Relaxed structures from a DFT study of Al at the coincidence interface of Rh(111) with N-terminated TiN(111)

They can include metastable forms and reference structures, such as a clean host or a free molecule. Learned potentials proposed many of the starting structures, and made any amorphous part.

A slab (AlN52Rh96Ti39), relaxed in r2SCAN with the first 42 atoms held:
188
Lattice="10.7495 0 0 -5.3747 9.3093 0 0 0 32.72" pbc="T T F"
Ti 4.55 0.288 12.48
Ti 7.422 0.958 12.477
Ti -0.469 1.658 12.48
Ti 2.421 2.4 12.529
Ti 5.373 3.112 12.477
Ti 8.263 3.81 12.477
Ti 0.378 4.551 12.488
Ti 3.299 5.223 12.488
Ti 6.228 5.936 12.48
Ti -1.627 6.724 12.529
Ti 1.257 7.416 12.488
Ti 4.141 8.067 12.529
Ti -3.73 8.833 12.622
N 0.759 2.892 13.415
N 3.698 3.566 13.418
N -1.256 5.034 13.418
N 1.645 5.73 13.367
N 4.545 6.382 13.415
N -0.37 7.916 13.415
N 2.493 8.59 13.418
N 2.907 0.768 13.537
N 5.789 1.435 13.547
N 8.667 2.158 13.547
N 6.601 4.289 13.547
N -3.284 7.118 13.537
N 5.31 9.304 13.537
Rh 4.339 1.011 15.246
Rh 9.76 1.114 15.246
Rh 6.96 5.757 15.246
Rh 1.761 1.071 15.317
Rh 6.95 1.084 15.296
Rh 8.39 3.339 15.296
Rh 0.394 3.373 15.324
Rh 3.078 3.438 15.32
Rh 5.717 3.459 15.296
Rh -1.057 5.635 15.32
Rh 1.645 5.73 15.347
Rh 4.311 5.826 15.324
Rh -2.448 7.959 15.317
Rh 0.228 7.992 15.324
Rh 2.913 8.118 15.32
Rh 5.621 8.16 15.317
Al 6.197 5.979 5.558
N 6.582 4.407 6.413
N 4.645 6.42 6.419
N -3.39 7.094 6.424
N 2.877 0.693 6.49
N 5.782 1.445 6.477
N 8.658 2.167 6.477
N 0.818 2.863 6.489
N 3.721 3.58 6.539
N -1.256 5.027 6.539
N 1.671 5.738 6.476
N -0.436 7.88 6.478
N 2.484 8.586 6.478
N 5.366 9.3 6.55
Ti 7.01 2.646 7.237
Ti 2.911 6.925 7.236
Ti 9.062 0.504 7.286
Ti 1.241 1.213 7.303
Ti 4.123 1.87 7.29
Ti -0.826 3.333 7.286
Ti 2.039 4.058 7.285
Ti 0.025 6.225 7.279
Ti -2.083 8.338 7.252
Ti 0.823 9.072 7.263
Ti 4.865 4.687 7.48
Ti -2.788 5.463 7.492
Ti 5.753 7.761 7.505
N 7.437 0.955 8.75
N 4.534 0.244 8.765
N -0.427 1.681 8.793
N 2.46 2.373 8.793
N 5.376 3.109 8.758
N 8.247 3.825 8.759
N 0.421 4.534 8.782
N 3.312 5.266 8.764
N -1.673 6.699 8.771
N 1.225 7.399 8.755
N 4.13 8.105 8.774
N -3.726 8.82 8.788
N 6.198 5.976 8.86
Ti 5.771 1.434 9.922
Ti 8.662 2.187 9.928
Ti 0.807 2.868 9.936
Ti 1.67 5.724 9.91
Ti -0.404 7.87 9.917
Ti 2.504 8.63 9.924
Ti 10.735 0.019 10.003
Ti 2.858 0.695 9.967
Ti 3.704 3.536 9.969
Ti 6.599 4.297 9.979
Ti -1.246 5.021 9.975
Ti 4.554 6.432 9.983
Ti -3.319 7.162 10.014
N 2.051 4.056 11.127
N -0.002 6.219 11.123
N 2.885 6.927 11.12
N 0.817 9.081 11.132
N 9.072 0.485 11.162
N 1.233 1.191 11.191
N 4.133 1.904 11.162
N 7.019 2.62 11.158
N -0.839 3.335 11.152
N 4.952 4.766 11.158
N -2.894 5.483 11.175
N 5.783 7.654 11.198
N -2.078 8.361 11.183
Rh 0.302 0.333 17.486
Rh 3.017 0.277 17.485
Rh 5.672 0.285 17.488
Rh 8.346 0.321 17.489
Rh -1.032 2.629 17.488
Rh 1.679 2.63 17.504
Rh 4.358 2.627 17.488
Rh 7.017 2.625 17.512
Rh -2.4 4.926 17.487
Rh 0.306 4.945 17.509
Rh 2.989 4.961 17.509
Rh 5.663 4.961 17.488
Rh -1.059 7.245 17.505
Rh -3.763 7.263 17.486
Rh 1.634 7.279 17.508
Rh 4.308 7.309 17.504
Rh 0.298 1.843 19.679
Rh 2.986 1.843 19.689
Rh 5.671 1.847 19.68
Rh 8.36 1.848 19.681
Rh -1.049 4.174 19.684
Rh 1.642 4.171 19.696
Rh 4.33 4.174 19.685
Rh 7.015 4.175 19.68
Rh -2.395 6.503 19.689
Rh 0.293 6.504 19.695
Rh 2.988 6.505 19.695
Rh 5.676 6.506 19.679
Rh -3.734 8.829 19.682
Rh -1.051 8.831 19.679
Rh 1.641 8.832 19.685
Rh 4.331 8.832 19.689
Rh 1.641 1.071 21.893
Rh 4.33 1.068 21.89
Rh 7.017 1.072 21.893
Rh 9.703 1.074 21.89
Rh 0.295 3.401 21.889
Rh 2.985 3.397 21.892
Rh 5.672 3.396 21.893
Rh 8.357 3.399 21.893
Rh -1.048 5.725 21.892
Rh 1.641 5.725 21.893
Rh 4.326 5.722 21.889
Rh 7.012 5.724 21.89
Rh -2.39 8.052 21.893
Rh 0.301 8.053 21.889
Rh 2.985 8.055 21.893
Rh 5.67 8.052 21.892
Rh 0.295 0.295 24.071
Rh 2.982 0.293 24.071
Rh 5.67 0.293 24.071
Rh 8.359 0.295 24.072
Rh -1.049 2.623 24.07
Rh 1.637 2.621 24.07
Rh 4.325 2.618 24.071
Rh 7.013 2.622 24.072
Rh 2.981 4.947 24.075
Rh 5.667 4.949 24.07
Rh -2.395 4.951 24.071
Rh 0.293 4.95 24.075
Rh -3.738 7.276 24.071
Rh -1.049 7.277 24.07
Rh 1.64 7.277 24.075
Rh 4.326 7.275 24.07
Rh 0.297 1.845 26.224
Rh 2.986 1.845 26.224
Rh 5.673 1.846 26.225
Rh 8.358 1.846 26.225
Rh -1.047 4.172 26.225
Rh 1.641 4.172 26.224
Rh 4.329 4.172 26.225
Rh 7.016 4.172 26.225
Rh -2.391 6.499 26.224
Rh 0.297 6.5 26.224
Rh 2.985 6.5 26.224
Rh 5.672 6.499 26.224
Rh -3.734 8.827 26.224
Rh -1.046 8.828 26.224
Rh 1.641 8.829 26.226
Rh 4.328 8.829 26.224

A slab (AlN52Rh95Ti39), relaxed in r2SCAN with the first 42 atoms held:
187
Lattice="10.7495 0 0 -5.3747 9.3093 0 0 0 32.72" pbc="T T F"
Ti 4.55 0.288 12.48
Ti 7.422 0.958 12.477
Ti -0.469 1.658 12.48
Ti 2.421 2.4 12.529
Ti 5.373 3.112 12.477
Ti 8.263 3.81 12.477
Ti 0.378 4.551 12.488
Ti 3.299 5.223 12.488
Ti 6.228 5.936 12.48
Ti -1.627 6.724 12.529
Ti 1.257 7.416 12.488
Ti 4.141 8.067 12.529
Ti -3.73 8.833 12.622
N 0.759 2.892 13.415
N 3.698 3.566 13.418
N -1.256 5.034 13.418
N 1.645 5.73 13.367
N 4.545 6.382 13.415
N -0.37 7.916 13.415
N 2.493 8.59 13.418
N 2.907 0.768 13.537
N 5.789 1.435 13.547
N 8.667 2.158 13.547
N 6.601 4.289 13.547
N -3.284 7.118 13.537
N 5.31 9.304 13.537
Rh 4.339 1.011 15.246
Rh 9.76 1.114 15.246
Rh 6.96 5.757 15.246
Rh 1.761 1.071 15.317
Rh 6.95 1.084 15.296
Rh 8.39 3.339 15.296
Rh 0.394 3.373 15.324
Rh 3.078 3.438 15.32
Rh 5.717 3.459 15.296
Rh -1.057 5.635 15.32
Rh 1.645 5.73 15.347
Rh 4.311 5.826 15.324
Rh -2.448 7.959 15.317
Rh 0.228 7.992 15.324
Rh 2.913 8.118 15.32
Rh 5.621 8.16 15.317
N 10.744 -0.001 6.517
N 2.882 0.715 6.518
N 5.776 1.433 6.506
N 8.675 2.148 6.506
N 0.817 2.861 6.507
N 3.711 3.579 6.507
N 6.607 4.301 6.506
N -1.251 5.017 6.507
N 1.645 5.73 6.5
N 4.543 6.448 6.507
N -3.317 7.166 6.517
N -0.426 7.881 6.507
N 2.475 8.595 6.506
Ti 9.091 0.48 7.276
Ti 1.231 1.195 7.285
Ti 4.124 1.907 7.276
Ti 7.02 2.627 7.264
Ti -0.836 3.346 7.268
Ti 2.056 4.058 7.265
Ti 4.949 4.774 7.268
Ti -2.906 5.494 7.276
Ti -0.009 6.209 7.265
Ti 2.887 6.923 7.265
Ti 5.779 7.639 7.285
Ti -2.076 8.356 7.285
Ti 0.82 9.07 7.268
N 4.533 0.24 8.817
N 7.434 0.955 8.804
N -0.419 1.667 8.817
N 2.467 2.384 8.816
N 5.364 3.104 8.804
N 8.26 3.822 8.804
N 0.406 4.534 8.805
N 3.3 5.255 8.805
N 6.195 5.974 8.817
N -1.664 6.691 8.816
N 1.228 7.401 8.805
N 4.132 8.115 8.816
N -3.73 8.833 8.833
Ti 5.792 1.431 9.93
Ti 8.669 2.162 9.93
Ti 0.806 2.869 9.93
Ti 3.71 3.557 9.934
Ti 6.597 4.288 9.93
Ti -1.271 5.028 9.934
Ti 1.644 5.73 9.909
Ti 4.541 6.435 9.93
Ti -0.414 7.887 9.93
Ti 2.494 8.606 9.934
Ti 10.748 0 9.969
Ti 2.88 0.711 9.969
Ti -3.319 7.17 9.968
N -0.842 3.338 11.145
N 2.057 4.056 11.124
N 4.96 4.772 11.145
N -0.011 6.211 11.125
N 2.889 6.924 11.124
N 0.817 9.08 11.145
N 9.082 0.484 11.16
N 1.233 1.186 11.185
N 4.132 1.912 11.16
N 7.019 2.627 11.159
N -2.906 5.486 11.16
N 5.786 7.645 11.185
N -2.084 8.358 11.185
Rh 0.305 0.334 17.485
Rh 3.018 0.278 17.486
Rh 5.674 0.287 17.487
Rh 8.348 0.324 17.488
Rh -1.032 2.631 17.488
Rh 1.681 2.631 17.503
Rh 4.36 2.627 17.487
Rh 7.019 2.626 17.524
Rh -2.4 4.928 17.487
Rh 0.306 4.946 17.508
Rh 2.991 4.962 17.508
Rh 5.666 4.961 17.487
Rh -1.057 7.246 17.503
Rh -3.762 7.266 17.485
Rh 1.636 7.28 17.507
Rh 4.309 7.311 17.503
Rh 0.304 1.845 19.676
Rh 2.986 1.846 19.686
Rh 5.672 1.848 19.686
Rh 8.363 1.849 19.686
Rh -1.045 4.178 19.682
Rh 1.644 4.174 19.694
Rh 4.33 4.177 19.681
Rh 7.017 4.179 19.686
Rh -2.391 6.508 19.685
Rh 0.296 6.506 19.693
Rh 2.99 6.507 19.693
Rh 5.676 6.51 19.676
Rh -3.732 8.831 19.688
Rh -1.05 8.83 19.676
Rh 1.643 8.832 19.682
Rh 4.335 8.832 19.687
Rh 1.643 1.073 21.895
Rh 4.344 1.077 21.868
Rh 7.02 1.074 21.896
Rh 9.695 1.084 21.869
Rh 0.298 3.401 21.888
Rh 2.988 3.397 21.891
Rh 5.673 3.399 21.895
Rh 8.36 3.403 21.896
Rh -1.048 5.729 21.891
Rh 1.644 5.728 21.892
Rh 4.332 5.727 21.888
Rh 7.015 5.714 21.868
Rh -2.389 8.056 21.895
Rh 0.302 8.057 21.888
Rh 2.99 8.059 21.892
Rh 5.675 8.056 21.895
Rh 0.31 0.293 24.081
Rh 2.977 0.29 24.08
Rh 5.667 0.3 24.064
Rh 8.371 0.303 24.066
Rh -1.045 2.619 24.064
Rh 1.641 2.62 24.07
Rh 4.329 2.613 24.064
Rh 7.017 2.625 24.085
Rh 2.99 4.947 24.072
Rh -2.398 4.959 24.065
Rh 0.293 4.953 24.073
Rh 5.679 4.956 24.063
Rh -3.733 7.292 24.081
Rh -1.049 7.284 24.071
Rh 1.644 7.284 24.073
Rh 4.335 7.281 24.07
Rh 5.663 1.842 26.224
Rh 8.376 1.843 26.224
Rh 0.307 1.86 26.229
Rh 2.985 1.86 26.23
Rh -1.044 4.175 26.227
Rh 1.644 4.171 26.222
Rh 4.334 4.176 26.227
Rh 7.02 4.191 26.224
Rh -2.376 6.502 26.229
Rh 0.297 6.505 26.223
Rh 2.994 6.507 26.222
Rh 5.664 6.502 26.229
Al -3.73 8.831 26.24
Rh -1.035 8.823 26.229
Rh 1.644 8.833 26.227
Rh 4.326 8.822 26.23

A slab (AlN52Rh95Ti39), relaxed in r2SCAN with the first 42 atoms held:
187
Lattice="10.7495 0 0 -5.3747 9.3093 0 0 0 32.72" pbc="T T F"
Ti 4.55 0.288 12.48
Ti 7.422 0.958 12.477
Ti -0.469 1.658 12.48
Ti 2.421 2.4 12.529
Ti 5.373 3.112 12.477
Ti 8.263 3.81 12.477
Ti 0.378 4.551 12.488
Ti 3.299 5.223 12.488
Ti 6.228 5.936 12.48
Ti -1.627 6.724 12.529
Ti 1.257 7.416 12.488
Ti 4.141 8.067 12.529
Ti -3.73 8.833 12.622
N 0.759 2.892 13.415
N 3.698 3.566 13.418
N -1.256 5.034 13.418
N 1.645 5.73 13.367
N 4.545 6.382 13.415
N -0.37 7.916 13.415
N 2.493 8.59 13.418
N 2.907 0.768 13.537
N 5.789 1.435 13.547
N 8.667 2.158 13.547
N 6.601 4.289 13.547
N -3.284 7.118 13.537
N 5.31 9.304 13.537
Rh 4.339 1.011 15.246
Rh 9.76 1.114 15.246
Rh 6.96 5.757 15.246
Rh 1.761 1.071 15.317
Rh 6.95 1.084 15.296
Rh 8.39 3.339 15.296
Rh 0.394 3.373 15.324
Rh 3.078 3.438 15.32
Rh 5.717 3.459 15.296
Rh -1.057 5.635 15.32
Rh 1.645 5.73 15.347
Rh 4.311 5.826 15.324
Rh -2.448 7.959 15.317
Rh 0.228 7.992 15.324
Rh 2.913 8.118 15.32
Rh 5.621 8.16 15.317
N 10.744 -0.001 6.515
N 2.882 0.715 6.515
N 5.776 1.432 6.504
N 8.676 2.148 6.504
N 0.817 2.861 6.505
N 3.711 3.579 6.504
N 6.606 4.301 6.504
N -1.251 5.017 6.504
N 1.645 5.73 6.498
N 4.543 6.448 6.505
N -3.317 7.166 6.515
N -0.426 7.881 6.505
N 2.475 8.595 6.504
Ti 9.091 0.479 7.274
Ti 1.231 1.195 7.284
Ti 4.124 1.907 7.273
Ti 7.019 2.627 7.262
Ti -0.836 3.346 7.265
Ti 2.057 4.058 7.262
Ti 4.949 4.774 7.265
Ti -2.906 5.494 7.273
Ti -0.009 6.209 7.262
Ti 2.887 6.923 7.262
Ti 5.779 7.639 7.283
Ti -2.076 8.356 7.283
Ti 0.82 9.07 7.265
N 4.533 0.24 8.815
N 7.434 0.955 8.803
N -0.419 1.667 8.815
N 2.467 2.384 8.815
N 5.364 3.104 8.803
N 8.261 3.822 8.803
N 0.405 4.534 8.803
N 3.3 5.255 8.803
N 6.195 5.974 8.815
N -1.664 6.691 8.815
N 1.229 7.401 8.803
N 4.131 8.115 8.815
N -3.73 8.833 8.832
Ti 5.792 1.431 9.928
Ti 8.668 2.161 9.929
Ti 0.806 2.869 9.929
Ti 3.71 3.557 9.931
Ti 6.598 4.288 9.928
Ti -1.271 5.028 9.931
Ti 1.644 5.729 9.908
Ti 4.542 6.435 9.928
Ti -0.414 7.887 9.928
Ti 2.494 8.605 9.932
Ti 10.748 0 9.967
Ti 2.88 0.711 9.967
Ti -3.319 7.17 9.967
N -0.843 3.339 11.145
N 2.057 4.056 11.124
N 4.96 4.772 11.144
N -0.011 6.211 11.124
N 2.889 6.924 11.123
N 0.817 9.08 11.145
N 9.083 0.484 11.159
N 1.233 1.187 11.185
N 4.132 1.912 11.159
N 7.019 2.627 11.159
N -2.906 5.485 11.159
N 5.786 7.645 11.185
N -2.084 8.359 11.185
Rh 0.306 0.337 17.484
Rh 3.021 0.28 17.484
Rh 5.676 0.289 17.484
Rh 8.351 0.326 17.485
Rh -1.029 2.632 17.485
Rh 1.683 2.63 17.503
Rh 4.363 2.629 17.485
Rh 7.021 2.627 17.518
Rh -2.398 4.93 17.484
Rh 0.306 4.947 17.509
Rh 2.995 4.962 17.509
Rh 5.668 4.964 17.485
Rh -1.057 7.25 17.503
Rh -3.76 7.266 17.484
Rh 1.638 7.284 17.509
Rh 4.314 7.314 17.503
Rh 0.303 1.848 19.677
Rh 2.994 1.849 19.687
Rh 5.68 1.853 19.685
Rh 8.363 1.854 19.684
Rh -1.04 4.181 19.673
Rh 1.648 4.176 19.692
Rh 4.334 4.181 19.673
Rh 7.021 4.177 19.684
Rh -2.389 6.506 19.687
Rh 0.299 6.509 19.692
Rh 2.993 6.51 19.692
Rh 5.681 6.51 19.678
Rh -3.728 8.834 19.679
Rh -1.044 8.836 19.678
Rh 1.647 8.834 19.674
Rh 4.336 8.839 19.688
Rh 1.649 1.08 21.892
Rh 4.347 1.079 21.889
Rh 7.026 1.081 21.903
Rh 9.704 1.086 21.889
Rh 0.302 3.408 21.885
Rh 2.995 3.403 21.888
Rh 5.682 3.401 21.904
Rh 8.363 3.405 21.902
Rh -1.04 5.731 21.888
Rh 1.649 5.732 21.889
Rh 4.335 5.728 21.885
Rh 7.02 5.722 21.889
Rh -2.38 8.057 21.891
Rh 0.31 8.06 21.884
Rh 2.993 8.063 21.889
Rh 5.677 8.059 21.891
Rh 0.303 0.304 24.07
Rh 2.993 0.302 24.07
Rh 5.682 0.304 24.069
Rh 8.366 0.308 24.072
Rh -1.044 2.632 24.07
Rh 1.647 2.628 24.063
Rh 4.34 2.625 24.07
Al 7.023 2.63 24.092
Rh -2.388 4.955 24.07
Rh 0.303 4.958 24.064
Rh 2.991 4.955 24.064
Rh 5.68 4.953 24.069
Rh -3.729 7.283 24.07
Rh -1.04 7.286 24.063
Rh 1.65 7.284 24.064
Rh 4.336 7.284 24.064
Rh 0.308 1.856 26.217
Rh 2.996 1.855 26.218
Rh 5.695 1.861 26.196
Rh 8.356 1.861 26.198
Rh -1.041 4.179 26.216
Rh 1.651 4.179 26.211
Rh 4.343 4.178 26.218
Rh 7.025 4.166 26.197
Rh -2.38 6.507 26.217
Rh 0.305 6.509 26.212
Rh 2.996 6.508 26.212
Rh 5.679 6.507 26.218
Rh -3.724 8.836 26.217
Rh -1.035 8.834 26.217
Rh 1.65 8.84 26.218
Rh 4.336 8.835 26.218

A slab (N52Rh96Ti39), relaxed in r2SCAN with the first 42 atoms held:
187
Lattice="10.7495 0 0 -5.3747 9.3093 0 0 0 32.72" pbc="T T F"
Ti 4.55 0.288 12.48
Ti 7.422 0.958 12.477
Ti -0.469 1.658 12.48
Ti 2.421 2.4 12.529
Ti 5.373 3.112 12.477
Ti 8.263 3.81 12.477
Ti 0.378 4.551 12.488
Ti 3.299 5.223 12.488
Ti 6.228 5.936 12.48
Ti -1.627 6.724 12.529
Ti 1.257 7.416 12.488
Ti 4.141 8.067 12.529
Ti -3.73 8.833 12.622
N 0.759 2.892 13.415
N 3.698 3.566 13.418
N -1.256 5.034 13.418
N 1.645 5.73 13.367
N 4.545 6.382 13.415
N -0.37 7.916 13.415
N 2.493 8.59 13.418
N 2.907 0.768 13.537
N 5.789 1.435 13.547
N 8.667 2.158 13.547
N 6.601 4.289 13.547
N -3.284 7.118 13.537
N 5.31 9.304 13.537
Rh 4.339 1.011 15.246
Rh 9.76 1.114 15.246
Rh 6.96 5.757 15.246
Rh 1.761 1.071 15.317
Rh 6.95 1.084 15.296
Rh 8.39 3.339 15.296
Rh 0.394 3.373 15.324
Rh 3.078 3.438 15.32
Rh 5.717 3.459 15.296
Rh -1.057 5.635 15.32
Rh 1.645 5.73 15.347
Rh 4.311 5.826 15.324
Rh -2.448 7.959 15.317
Rh 0.228 7.992 15.324
Rh 2.913 8.118 15.32
Rh 5.621 8.16 15.317
N 10.744 -0.001 6.518
N 2.882 0.715 6.518
N 5.777 1.432 6.507
N 8.675 2.147 6.507
N 0.817 2.861 6.508
N 3.711 3.579 6.507
N 6.607 4.301 6.507
N -1.251 5.016 6.507
N 1.645 5.73 6.5
N 4.543 6.447 6.507
N -3.317 7.166 6.518
N -0.426 7.881 6.508
N 2.475 8.595 6.507
Ti 9.091 0.479 7.276
Ti 1.231 1.195 7.286
Ti 4.124 1.907 7.276
Ti 7.019 2.627 7.265
Ti -0.836 3.346 7.268
Ti 2.057 4.058 7.265
Ti 4.949 4.774 7.268
Ti -2.906 5.494 7.276
Ti -0.009 6.209 7.265
Ti 2.887 6.922 7.265
Ti 5.779 7.639 7.286
Ti -2.076 8.355 7.286
Ti 0.82 9.07 7.268
N 4.533 0.24 8.817
N 7.434 0.954 8.805
N -0.419 1.667 8.817
N 2.467 2.384 8.817
N 5.364 3.104 8.805
N 8.261 3.822 8.805
N 0.406 4.534 8.805
N 3.3 5.255 8.805
N 6.195 5.974 8.817
N -1.664 6.691 8.817
N 1.228 7.401 8.805
N 4.132 8.115 8.817
N -3.73 8.833 8.834
Ti 5.792 1.431 9.931
Ti 8.669 2.162 9.931
Ti 0.806 2.869 9.93
Ti 3.71 3.556 9.934
Ti 6.597 4.288 9.931
Ti -1.271 5.028 9.934
Ti 1.644 5.73 9.909
Ti 4.542 6.435 9.93
Ti -0.414 7.887 9.93
Ti 2.494 8.606 9.934
Ti 10.748 0 9.969
Ti 2.88 0.711 9.969
Ti -3.319 7.17 9.969
N -0.842 3.338 11.146
N 2.057 4.056 11.125
N 4.96 4.772 11.145
N -0.011 6.211 11.125
N 2.889 6.924 11.125
N 0.817 9.08 11.146
N 9.083 0.483 11.16
N 1.233 1.186 11.186
N 4.132 1.912 11.16
N 7.019 2.627 11.16
N -2.906 5.486 11.16
N 5.786 7.645 11.186
N -2.084 8.358 11.186
Rh 0.308 0.338 17.486
Rh 3.023 0.282 17.485
Rh 5.678 0.289 17.488
Rh 8.352 0.326 17.488
Rh -1.026 2.635 17.488
Rh 1.685 2.634 17.505
Rh 4.363 2.632 17.488
Rh 7.023 2.629 17.511
Rh -2.395 4.932 17.488
Rh 0.311 4.95 17.508
Rh 2.995 4.965 17.508
Rh 5.669 4.965 17.487
Rh -3.758 7.268 17.485
Rh -1.053 7.25 17.504
Rh 1.64 7.282 17.508
Rh 4.314 7.314 17.504
Rh 0.308 1.85 19.679
Rh 2.996 1.851 19.688
Rh 5.681 1.854 19.679
Rh 8.37 1.855 19.679
Rh -1.039 4.182 19.683
Rh 1.651 4.179 19.695
Rh 4.34 4.181 19.684
Rh 7.025 4.183 19.679
Rh -2.385 6.511 19.688
Rh 0.303 6.512 19.694
Rh 2.998 6.513 19.695
Rh 5.685 6.514 19.678
Rh -3.724 8.837 19.681
Rh -1.042 8.838 19.679
Rh 1.651 8.84 19.684
Rh 4.341 8.841 19.689
Rh 1.654 1.082 21.892
Rh 4.343 1.078 21.889
Rh 7.03 1.082 21.892
Rh 9.717 1.085 21.889
Rh 0.308 3.412 21.888
Rh 2.999 3.407 21.891
Rh 5.685 3.406 21.892
Rh 8.37 3.409 21.892
Rh -1.035 5.736 21.891
Rh 1.654 5.736 21.891
Rh 4.339 5.733 21.888
Rh 7.025 5.735 21.889
Rh -2.377 8.062 21.892
Rh 0.314 8.063 21.888
Rh 2.998 8.065 21.891
Rh 5.683 8.063 21.891
Rh 0.31 0.307 24.069
Rh 2.998 0.305 24.069
Rh 5.686 0.305 24.069
Rh 8.375 0.307 24.07
Rh -1.034 2.635 24.069
Rh 1.652 2.633 24.068
Rh 4.34 2.63 24.07
Rh 7.028 2.634 24.07
Rh -2.38 4.963 24.07
Rh 0.308 4.962 24.073
Rh 2.996 4.959 24.073
Rh 5.682 4.96 24.069
Rh -3.723 7.288 24.069
Rh -1.034 7.289 24.068
Rh 1.655 7.289 24.073
Rh 4.341 7.287 24.068
Rh 0.313 1.858 26.222
Rh 3.002 1.858 26.222
Rh 5.689 1.859 26.223
Rh 8.374 1.859 26.224
Rh -1.031 4.185 26.224
Rh 1.657 4.185 26.222
Rh 4.345 4.185 26.224
Rh 7.032 4.184 26.223
Rh -2.375 6.512 26.222
Rh 0.313 6.513 26.223
Rh 3.002 6.513 26.223
Rh 5.688 6.512 26.222
Rh -3.718 8.84 26.222
Rh -1.03 8.841 26.222
Rh 1.657 8.842 26.224
Rh 4.344 8.842 26.222
